Relaxed structures from a DFT study of aniline adsorbed on a free monolayer of WSe2

They can include metastable forms and reference structures, such as a clean host or a free molecule. Learned potentials proposed many of the starting structures, and made any amorphous part.

A slab (C6H7NSe32W16), relaxed in r2SCAN+rVV10 with the first atom held:
62
Lattice="13.1999 0 0 -6.5999 11.4314 0 0 0 24" pbc="T T F"
Se 1.65 0.953 5
Se 4.951 0.949 5.003
Se 8.249 0.949 5.003
Se 11.55 0.951 5.001
Se 0 3.807 5.007
Se 3.299 3.808 5.005
Se 6.6 3.807 5.005
Se 9.901 3.808 5.005
Se -1.649 6.663 5.006
Se 1.649 6.663 5.007
Se 4.949 6.663 5.002
Se 8.252 6.663 5.002
Se -3.298 9.52 4.999
Se 0 9.52 5.003
Se 3.298 9.519 5
Se 6.6 9.521 4.991
W 0 1.9 6.668
W 3.301 1.902 6.666
W 6.6 1.901 6.668
W 9.899 1.901 6.667
W -1.65 4.758 6.672
W 1.65 4.758 6.672
W 4.95 4.76 6.669
W 8.25 4.76 6.669
W -3.301 7.617 6.668
W 0 7.616 6.671
W 3.301 7.617 6.668
W 6.6 7.619 6.663
W -4.951 10.473 6.659
W -1.65 10.474 6.666
W 1.651 10.474 6.666
W 4.951 10.472 6.659
Se 1.652 0.942 8.328
Se 4.949 0.947 8.332
Se 8.251 0.947 8.332
Se 11.548 0.942 8.328
Se 0 3.802 8.336
Se 3.302 3.805 8.334
Se 6.6 3.807 8.333
Se 9.898 3.805 8.334
Se -1.652 6.666 8.335
Se 1.652 6.666 8.335
Se 4.954 6.668 8.333
Se 8.247 6.668 8.333
Se -3.304 9.524 8.33
Se 0 9.524 8.332
Se 3.304 9.524 8.331
Se 6.601 9.525 8.32
H 0.839 1.413 11.317
H 12.362 1.411 11.317
H 6.606 7.109 11.524
C 6.605 8.192 11.53
H -4.453 8.368 11.523
H 4.462 8.364 11.525
C 5.406 8.898 11.533
C 7.802 8.901 11.532
C -5.392 10.288 11.54
C 5.398 10.286 11.541
H -4.452 10.83 11.546
H 4.456 10.826 11.549
N 0.001 0.953 11.636
C 6.602 11.003 11.552

A slab (C6H7NSe32W16), relaxed in r2SCAN+rVV10 with the first atom held:
62
Lattice="13.1999 0 0 -6.5999 11.4314 0 0 0 24" pbc="T T F"
Se 1.65 0.953 5
Se 4.952 0.955 5.006
Se 8.25 0.955 5.005
Se 11.55 0.956 4.996
Se 0 3.818 5
Se 3.301 3.815 5.005
Se 6.6 3.814 5.007
Se 9.899 3.815 5.002
Se -1.649 6.675 5.005
Se 1.651 6.675 5.006
Se 4.95 6.672 5.007
Se 8.251 6.673 5.005
Se -3.298 9.529 5.005
Se 0.002 9.531 5.008
Se 3.299 9.53 5.006
Se 6.601 9.528 5.002
W -0.001 1.909 6.661
W 3.3 1.908 6.666
W 6.602 1.909 6.671
W 9.903 1.909 6.666
W -1.652 4.768 6.666
W 1.65 4.768 6.667
W 4.95 4.767 6.671
W 8.251 4.767 6.669
W -3.3 7.625 6.671
W 0 7.625 6.672
W 3.301 7.626 6.671
W 6.601 7.625 6.669
W -4.95 10.48 6.667
W -1.649 10.482 6.672
W 1.652 10.484 6.673
W 4.951 10.485 6.666
Se 1.647 0.955 8.327
Se 4.949 0.957 8.334
Se 8.256 0.959 8.337
Se 11.554 0.959 8.324
Se -0.003 3.813 8.326
Se 3.297 3.812 8.333
Se 6.602 3.814 8.335
Se 9.902 3.812 8.333
Se -1.65 6.671 8.335
Se 1.651 6.672 8.335
Se 4.951 6.673 8.335
Se 8.25 6.672 8.335
Se -3.301 9.531 8.335
Se 0.002 9.531 8.337
Se 3.305 9.534 8.337
Se 6.599 9.532 8.333
H 1.825 2.035 11.225
H 0.967 3.473 11.231
C -0.175 0.413 11.535
C -0.178 1.815 11.525
C -1.411 2.482 11.54
H -1.428 3.567 11.533
H -5.828 11.314 11.523
C 10.609 0.374 11.603
C 10.602 1.765 11.583
H 9.66 2.302 11.596
N 1.011 2.523 11.564
H 5.257 10.055 11.587
C 5.231 11.139 11.578
H 3.08 11.25 11.637

A slab (C6H7NSe32W16), relaxed in r2SCAN+rVV10 with the first atom held:
62
Lattice="13.1999 0 0 -6.5999 11.4314 0 0 0 24" pbc="T T F"
Se 1.65 0.953 5
Se 4.95 0.953 4.999
Se 8.249 0.952 5
Se 11.55 0.951 5.002
Se -0.001 3.81 5.003
Se 3.3 3.811 5.004
Se 6.599 3.809 5.006
Se 9.898 3.81 5.004
Se -1.652 6.665 5
Se 1.651 6.666 5.001
Se 4.95 6.665 5.006
Se 8.248 6.665 5.005
Se -3.303 9.522 4.997
Se -0.001 9.523 4.991
Se 3.301 9.521 4.999
Se 6.599 9.522 5.002
W 0 1.904 6.667
W 3.299 1.904 6.665
W 6.599 1.902 6.667
W 9.9 1.903 6.665
W -1.651 4.762 6.668
W 1.649 4.763 6.668
W 4.949 4.761 6.671
W 8.249 4.761 6.671
W -3.3 7.619 6.666
W -0.001 7.621 6.662
W 3.299 7.619 6.668
W 6.599 7.619 6.669
W -4.95 10.477 6.663
W -1.65 10.474 6.658
W 1.648 10.474 6.659
W 4.949 10.476 6.665
Se 1.65 0.95 8.33
Se 4.947 0.944 8.326
Se 8.251 0.944 8.327
Se 11.549 0.949 8.33
Se -0.001 3.809 8.332
Se 3.298 3.807 8.333
Se 6.599 3.804 8.335
Se 9.901 3.807 8.333
Se -1.648 6.67 8.332
Se 1.645 6.67 8.332
Se 4.948 6.668 8.334
Se 8.251 6.668 8.334
Se -3.298 9.527 8.328
Se -0.002 9.527 8.32
Se 3.295 9.526 8.33
Se 6.6 9.526 8.331
H 5.764 1.441 11.273
H 7.438 1.41 11.295
C -0.089 8.209 11.55
H -2.227 8.423 11.508
C -1.273 8.939 11.525
C -1.254 10.326 11.519
H -2.185 10.885 11.506
C -0.037 11.02 11.542
N 6.588 0.971 11.613
H -0.109 7.126 11.556
H 2.057 8.344 11.576
C 1.122 8.894 11.564
C 1.155 10.281 11.557
H 2.105 10.806 11.574

A slab (C6H7NSe32W16), relaxed in r2SCAN+rVV10 with the first atom held:
62
Lattice="13.1999 0 0 -6.5999 11.4314 0 0 0 24" pbc="T T F"
Se 1.65 0.953 5
Se 4.949 0.953 5
Se 8.251 0.954 5.002
Se 11.548 0.955 5.003
Se -0.003 3.811 5.003
Se 3.296 3.81 4.996
Se 6.601 3.811 4.996
Se 9.898 3.812 5.005
Se -1.651 6.667 5.002
Se 1.647 6.668 4.998
Se 4.948 6.67 4.989
Se 8.25 6.667 4.996
Se -3.3 9.527 5
Se -0.001 9.527 5.001
Se 3.299 9.529 4.998
Se 6.598 9.53 4.996
W 0 1.905 6.667
W 3.299 1.907 6.663
W 6.598 1.907 6.663
W 9.899 1.907 6.669
W -1.652 4.764 6.669
W 1.649 4.764 6.664
W 4.948 4.764 6.655
W 8.246 4.765 6.667
W -3.302 7.622 6.663
W 0 7.621 6.665
W 3.3 7.621 6.659
W 6.598 7.622 6.656
W -4.952 10.479 6.663
W -1.651 10.479 6.665
W 1.65 10.479 6.665
W 4.949 10.479 6.664
Se 1.651 0.953 8.329
Se 4.949 0.955 8.328
Se 8.247 0.954 8.33
Se 11.549 0.952 8.331
Se 0.001 3.812 8.331
Se 3.303 3.813 8.326
Se 6.593 3.813 8.327
Se 9.894 3.814 8.334
Se -1.652 6.671 8.33
Se 1.653 6.67 8.329
Se 4.951 6.667 8.315
Se 8.244 6.673 8.328
Se -3.303 9.526 8.328
Se 0 9.526 8.329
Se 3.3 9.522 8.329
Se 6.599 9.522 8.327
H 5.014 4.145 11.521
C 5.007 5.23 11.537
N 7.427 5.245 11.47
H 2.874 5.36 11.547
C 6.223 5.926 11.54
C 6.194 7.327 11.545
H 7.128 7.88 11.535
C 3.803 5.919 11.551
C 3.778 7.311 11.564
H 2.835 7.844 11.571
C 4.984 8.005 11.559
H 4.985 9.089 11.561
H 7.415 4.284 11.77
H 8.243 5.748 11.774

A slab (C6H7NSe32W16), relaxed in r2SCAN+rVV10 with the first atom held:
62
Lattice="13.1999 0 0 -6.5999 11.4314 0 0 0 24" pbc="T T F"
Se 1.65 0.953 5
Se 4.954 0.955 4.992
Se 8.255 0.954 5.003
Se 11.553 0.953 5.006
Se 0.003 3.813 5.004
Se 3.305 3.816 5
Se 6.604 3.814 5.003
Se 9.903 3.812 5.006
Se -1.646 6.67 5.003
Se 1.656 6.671 5.004
Se 4.955 6.672 5.008
Se 8.252 6.67 5.006
Se -3.299 9.528 5
Se 0.008 9.527 5
Se 3.306 9.528 5.008
Se 6.604 9.528 5.009
W 0.005 1.908 6.667
W 3.304 1.907 6.659
W 6.602 1.906 6.663
W 9.903 1.907 6.67
W -1.646 4.765 6.669
W 1.655 4.765 6.667
W 4.954 4.764 6.669
W 8.253 4.764 6.67
W -3.296 7.624 6.666
W 0.005 7.623 6.666
W 3.304 7.623 6.672
W 6.605 7.624 6.673
W -4.944 10.482 6.67
W -1.646 10.481 6.659
W 1.654 10.481 6.669
W 4.955 10.481 6.673
Se 1.658 0.959 8.331
Se 4.95 0.952 8.318
Se 8.249 0.955 8.334
Se 11.555 0.957 8.335
Se 0.006 3.812 8.332
Se 3.304 3.807 8.331
Se 6.602 3.807 8.334
Se 9.903 3.812 8.334
Se -1.646 6.673 8.332
Se 1.653 6.67 8.333
Se 4.954 6.668 8.336
Se 8.257 6.671 8.334
Se -3.29 9.53 8.33
Se -0.001 9.53 8.33
Se 3.302 9.529 8.336
Se 6.609 9.531 8.338
N -4.188 10.935 11.445
C 3.623 0.171 11.525
C 3.667 1.571 11.54
H 2.74 2.135 11.526
H -1.789 9.807 11.5
C -1.77 10.892 11.525
C 6.042 0.136 11.555
C 6.083 1.526 11.579
H 7.032 2.048 11.6
C 4.886 2.234 11.569
H 4.897 3.319 11.579
H 0.364 10.997 11.553
H 1.599 0.015 11.747
H -4.189 9.973 11.74
